Relaxed structures from a DFT study of the aqueous equilibrium C2H9N2⁺ ⇌ C2H8N2 + H⁺; ligand, in any protonation state: ethylenediamine

They can include metastable forms and fragments. Learned potentials proposed many of the starting structures.

A dissolved species (2 C, 9 H and 2 N atoms, charge +1, singlet), relaxed in B3LYP-D4 in a continuum of water:
13
pbc="F F F"
N 0.484 -1.529 -0.156
C 1.002 -0.169 -0.01
C -0.083 0.748 0.535
N -1.273 0.701 -0.368
H 0.438 -2 0.75
H 1.096 -2.089 -0.75
H 1.319 0.194 -1.001
H 1.877 -0.086 0.661
H -0.424 0.415 1.526
H 0.253 1.79 0.603
H -1.504 -0.286 -0.566
H -2.099 1.152 0.047
H -1.086 1.159 -1.27

A dissolved species (2 C, 9 H and 2 N atoms, charge +1, singlet), relaxed in B3LYP-D4 in a continuum of water:
13
pbc="F F F"
N -0.884 -1.508 -0.537
C -0.831 -0.065 -0.74
C 0.469 0.636 -0.349
N 0.724 0.572 1.125
H -0.863 -1.759 0.453
H -0.096 -1.976 -0.989
H -1.67 0.401 -0.196
H -0.989 0.154 -1.808
H 0.432 1.7 -0.617
H 1.337 0.174 -0.841
H 0.815 -0.398 1.46
H 1.595 1.059 1.377
H -0.038 1.01 1.662

A dissolved species (2 C, 9 H and 2 N atoms, charge +1, singlet), relaxed in B3LYP-D4 in a continuum of water:
13
pbc="F F F"
N 1.058 -0.954 -1.56
C -0.043 -0.694 -0.642
C 0.219 0.466 0.319
N -0.948 0.683 1.229
H 1.913 -1.177 -1.047
H 1.259 -0.129 -2.129
H -0.953 -0.477 -1.226
H -0.246 -1.606 -0.057
H 1.092 0.267 0.957
H 0.383 1.407 -0.224
H -0.779 1.458 1.885
H -1.152 -0.155 1.793
H -1.804 0.911 0.702

A dissolved species with 12 outer waters (2 C, 33 H, 2 N and 12 O atoms, charge +1, singlet), relaxed in B3LYP-D4 in a continuum of water:
49
pbc="F F F"
N 2.09 -3.159 0.262
C 2.924 -1.952 0.354
C 2.138 -0.765 0.894
N 1.135 -0.276 -0.091
H 1.946 -3.543 1.203
H 2.579 -3.878 -0.273
H 3.313 -1.708 -0.648
H 3.799 -2.097 1.012
H 1.602 -1.04 1.813
H 2.81 0.073 1.121
H 0.574 -1.053 -0.469
H 0.45 0.376 0.336
H 1.589 0.212 -0.9
O -3.872 2.677 -1.317
H -4.67 2.165 -1.117
H -3.216 2.016 -1.641
O -0.265 -2.041 3.744
H 0.09 -1.182 4.017
H -0.804 -1.851 2.937
O -1.742 1.082 -2.02
H -1.471 0.201 -2.383
H -1.038 1.721 -2.279
O -0.491 -2.873 -0.675
H 0.448 -3.037 -0.35
H -0.982 -2.515 0.099
O -1.757 -1.592 1.483
H -2.7 -1.766 1.622
H -1.694 -0.633 1.229
O -2.455 3.493 0.869
H -3.071 3.268 0.124
H -2.972 4.012 1.503
O -0.127 4.452 -0.237
H 0.576 4.3 0.413
H -0.957 4.148 0.206
O -0.955 -1.383 -2.907
H -0.116 -1.315 -3.387
H -0.752 -1.939 -2.11
O 0.226 2.956 -2.463
H 0.17 3.547 -3.23
H 0.122 3.537 -1.661
O 2.223 1.097 -2.294
H 1.572 1.834 -2.392
H 3.074 1.528 -2.124
O -1.318 0.946 0.666
H -1.687 1.786 1.01
H -1.519 0.978 -0.305
O 1.674 -3.948 3.26
H 1.01 -3.24 3.443
H 2.497 -3.621 3.653

A dissolved species with 12 outer waters (2 C, 33 H, 2 N and 12 O atoms, charge +1, singlet), relaxed in B3LYP-D4 in a continuum of water:
49
pbc="F F F"
N 2.562 -0.567 0.312
C 2.639 0.632 1.155
C 1.479 0.738 2.131
N 0.159 0.808 1.446
H 2.594 -1.41 0.891
H 3.386 -0.611 -0.291
H 2.647 1.517 0.498
H 3.566 0.668 1.756
H 1.451 -0.121 2.817
H 1.591 1.652 2.73
H -0.151 -0.121 1.105
H -0.591 1.146 2.081
H 0.182 1.472 0.643
O 0.025 2.695 -0.701
H -0.255 2.097 -1.444
H 0.77 3.219 -1.029
O -0.995 0.849 -2.359
H -1.163 0.967 -3.323
H -1.881 0.858 -1.911
O -0.868 -1.904 0.78
H -0.213 -2.38 1.344
H -0.424 -1.777 -0.094
O -3.319 1.071 -0.938
H -3.127 1.942 -0.53
H -3.302 0.448 -0.171
O -3.166 -0.503 1.343
H -2.894 0.245 1.916
H -2.344 -1.026 1.198
O 1.317 -3.755 -2.001
H 1.871 -3.79 -2.795
H 1.02 -2.812 -1.93
O 0.559 -1.225 -1.451
H 0.045 -0.471 -1.825
H 1.266 -0.853 -0.838
O -2.376 3.392 0.392
H -2.654 4.316 0.305
H -1.476 3.331 -0.01
O -2.241 1.827 2.637
H -2.362 2.514 1.938
H -2.446 2.254 3.482
O 2.668 -4.18 0.345
H 3.522 -3.726 0.283
H 2.227 -4.022 -0.529
O 1.043 -3.178 2.308
H 1.678 -3.516 1.626
H 1.532 -2.49 2.786
O -1.443 1.152 -5.079
H -1.249 2.049 -5.393
H -0.861 0.581 -5.605

A dissolved species with 12 outer waters (2 C, 33 H, 2 N and 12 O atoms, charge +1, singlet), relaxed in B3LYP-D4 in a continuum of water:
49
pbc="F F F"
N 0.785 0.507 1.974
C 1.246 1.852 1.602
C 0.161 2.897 1.808
N -1.01 2.63 0.93
H 0.72 0.428 2.991
H 1.475 -0.182 1.667
H 1.541 1.835 0.541
H 2.131 2.172 2.179
H -0.198 2.897 2.847
H 0.537 3.9 1.568
H -1.352 1.674 1.074
H -1.825 3.235 1.149
H -0.761 2.7 -0.079
O -0.388 -5.379 0.82
H -1.252 -5.733 0.556
H -0.367 -5.488 1.784
O -3.574 3.36 1.947
H -3.625 2.396 2.157
H -4.279 3.514 1.301
O 1.442 0.151 -2.035
H 0.754 -0.507 -2.309
H 1.799 -0.242 -1.2
O 2.393 -1.348 0.093
H 1.618 -1.957 0.085
H 3.094 -1.799 -0.433
O -2.209 0.284 -1.476
H -3.123 0.554 -1.649
H -1.648 1.075 -1.659
O 0.004 -2.764 -0.013
H -0.17 -3.676 0.313
H -0.612 -2.166 0.468
O 3.598 -0.618 -3.569
H 4.203 0.13 -3.689
H 2.821 -0.248 -3.08
O -3.434 0.668 2.596
H -2.8 0.132 2.057
H -4.254 0.152 2.611
O -0.548 -1.705 -2.527
H -0.369 -2.213 -1.702
H -1.264 -1.086 -2.267
O 4.388 -2.351 -1.572
H 4.169 -1.771 -2.344
H 4.247 -3.256 -1.89
O -1.542 -0.684 1.067
H -0.689 -0.227 1.346
H -1.759 -0.35 0.167
O -0.285 2.237 -1.778
H -0.223 2.811 -2.555
H 0.434 1.557 -1.872

A dissolved species (2 C, 8 H and 2 N atoms, singlet), relaxed in B3LYP-D4 in a continuum of water:
12
pbc="F F F"
N 0.526 0.459 -1.512
C -0.603 0.452 -0.579
C -0.256 0.193 0.894
N 0.342 -1.11 1.193
H 1.003 -0.445 -1.507
H 1.221 1.151 -1.222
H -1.121 1.425 -0.65
H -1.324 -0.314 -0.917
H 0.438 0.979 1.242
H -1.178 0.3 1.493
H 1.224 -1.226 0.69
H -0.272 -1.863 0.874

A dissolved species (2 C, 8 H and 2 N atoms, singlet), relaxed in B3LYP-D4 in a continuum of water:
12
pbc="F F F"
N 1.387 0.555 0.395
C 0.484 0.097 -0.666
C -0.696 -0.694 -0.095
N -1.591 0.046 0.796
H 1.871 -0.243 0.813
H 2.114 1.16 0.011
H 0.99 -0.534 -1.424
H 0.098 0.985 -1.197
H -1.288 -1.095 -0.935
H -0.303 -1.57 0.454
H -2.014 0.828 0.292
H -1.05 0.464 1.556

A dissolved species (2 C, 8 H and 2 N atoms, singlet), relaxed in B3LYP-D4 in a continuum of water:
12
pbc="F F F"
N -0.069 -0.708 1.536
C -0.091 -0.91 0.084
C -0.515 0.353 -0.657
N 0.452 1.44 -0.46
H 0.254 -1.555 2.007
H 0.602 0.025 1.77
H -0.81 -1.712 -0.15
H 0.891 -1.238 -0.318
H -1.492 0.688 -0.27
H -0.661 0.094 -1.725
H 1.33 1.22 -0.936
H 0.108 2.304 -0.881

A dissolved species (2 C, 8 H and 2 N atoms, singlet), relaxed in B3LYP-D4 in a continuum of water:
12
pbc="F F F"
N 1.063 0.707 -0.996
C 0.81 0.268 0.382
C -0.673 0.04 0.648
N -1.218 -1.055 -0.164
H 2.044 0.969 -1.106
H 0.909 -0.062 -1.651
H 1.164 1.06 1.063
H 1.364 -0.656 0.643
H -1.213 0.996 0.491
H -0.795 -0.229 1.71
H -1.279 -0.777 -1.145
H -2.176 -1.261 0.123

A dissolved species with 12 outer waters (2 C, 32 H, 2 N and 12 O atoms, singlet), relaxed in B3LYP-D4 in a continuum of water:
48
pbc="F F F"
N -2.211 0.906 0.657
C -2.614 -0.102 1.648
C -2.312 0.255 3.103
N -0.865 0.247 3.384
H -1.225 1.145 0.778
H -2.731 1.773 0.807
H -3.697 -0.271 1.542
H -2.117 -1.053 1.395
H -2.701 1.263 3.32
H -2.858 -0.452 3.755
H -0.516 -0.714 3.351
H -0.696 0.571 4.339
O 2.987 3.719 -0.857
H 3.216 3.353 0.029
H 3.065 2.964 -1.484
O 2.948 1.622 -2.742
H 3.48 0.856 -2.478
H 2.017 1.335 -2.624
O 0.277 1.136 -2.071
H -0.631 0.755 -2.148
H 0.18 1.932 -1.49
O 1.405 -0.476 -0.189
H 1.029 0.056 -0.939
H 2.328 -0.648 -0.427
O -0.842 -4.284 -2.98
H -1.362 -3.64 -2.428
H -0.496 -3.762 -3.719
O -2.157 -2.658 -1.246
H -1.448 -2.657 -0.558
H -2.229 -1.715 -1.526
O 1.033 -4.835 -1.037
H 1.926 -4.663 -1.371
H 0.433 -4.671 -1.808
O 0.273 3.27 -0.324
H 0.415 2.708 0.473
H 1.184 3.567 -0.554
O -0.013 -2.759 0.518
H 0.436 -3.493 0.039
H 0.496 -1.953 0.27
O 0.92 1.483 1.714
H 0.255 1.084 2.362
H 1.149 0.746 1.101
O 3.319 2.792 1.762
H 4.013 2.136 1.926
H 2.469 2.296 1.862
O -2.234 0.038 -1.869
H -2.99 0.4 -2.356
H -2.312 0.398 -0.909

A dissolved species with 12 outer waters (2 C, 32 H, 2 N and 12 O atoms, singlet), relaxed in B3LYP-D4 in a continuum of water:
48
pbc="F F F"
N 0.787 1.43 0.493
C 1.065 2.196 1.713
C 1.251 1.327 2.961
N 0.049 0.6 3.397
H -0.041 0.843 0.617
H 1.557 0.782 0.31
H 1.979 2.791 1.552
H 0.24 2.91 1.876
H 2.051 0.594 2.759
H 1.595 1.953 3.8
H -0.455 0.21 2.596
H -0.603 1.234 3.864
O -2.432 3.381 -2.101
H -2.918 2.52 -2.133
H -2.709 3.794 -1.27
O 0.111 2.225 -1.995
H 0.376 2.083 -1.028
H -0.724 2.746 -2.001
O -1.388 -0.841 0.7
H -2.282 -1.237 0.801
H -0.741 -1.508 1.041
O 0.553 -2.551 1.613
H 1.328 -2.182 1.127
H 0.709 -2.344 2.563
O 1.523 -1.225 -2.4
H 1.842 -0.395 -2.832
H 0.562 -1.053 -2.26
O 2.095 1.218 -3.562
H 1.391 1.694 -3.057
H 2.924 1.652 -3.311
O 2.091 -3.499 -3.853
H 2.356 -4.155 -3.191
H 1.874 -2.691 -3.328
O 0.882 -1.812 4.306
H 0.523 -0.887 4.108
H 0.213 -2.23 4.868
O -3.572 0.862 -2.31
H -4.122 0.61 -1.552
H -2.737 0.343 -2.201
O -1.078 -0.316 -1.959
H -0.67 0.582 -2.004
H -1.165 -0.51 -0.99
O 2.608 -1.45 0.105
H 2.246 -1.372 -0.814
H 3.379 -2.031 0.022
O -4.01 -1.78 0.815
H -4.385 -1.848 1.707
H -4.128 -2.666 0.436

A dissolved species with 12 outer waters (2 C, 32 H, 2 N and 12 O atoms, singlet), relaxed in B3LYP-D4 in a continuum of water:
48
pbc="F F F"
N -0.296 2.938 0.843
C -1.557 2.594 0.174
C -2.507 1.706 0.983
N -1.968 0.386 1.337
H 0.201 2.09 1.131
H -0.473 3.482 1.691
H -2.078 3.529 -0.088
H -1.312 2.087 -0.773
H -2.798 2.219 1.915
H -3.429 1.558 0.396
H -1.184 0.475 1.985
H -1.6 -0.076 0.503
O 0.137 -0.005 -1.754
H 0.707 -0.726 -2.111
H 0.336 0.804 -2.284
O -3.777 -1.459 2.087
H -3.104 -0.718 1.892
H -3.59 -1.745 2.994
O -0.183 -3.78 1.223
H -0.282 -3.732 2.186
H -1.059 -3.497 0.861
O 4.326 -3.456 1.434
H 3.488 -3.073 1.074
H 4.262 -3.33 2.392
O 1.673 -2.224 -2.375
H 1.872 -2.369 -1.414
H 2.534 -2.064 -2.789
O 0.662 2.356 -3.073
H 1.001 2.94 -2.348
H 1.393 2.29 -3.706
O 3.449 2.112 0.027
H 4.015 1.831 -0.707
H 2.84 2.789 -0.362
O 2.029 -2.428 0.336
H 1.219 -2.888 0.671
H 1.89 -1.468 0.537
O 1.477 0.236 0.654
H 0.944 0.224 -0.177
H 2.225 0.844 0.453
O -2.606 -2.991 0.191
H -3.16 -3.745 -0.065
H -3.104 -2.523 0.915
O -2.463 -1.004 -1.836
H -1.551 -0.636 -1.804
H -2.484 -1.699 -1.146
O 1.507 3.801 -0.916
H 0.791 3.58 -0.212
H 1.583 4.767 -0.944
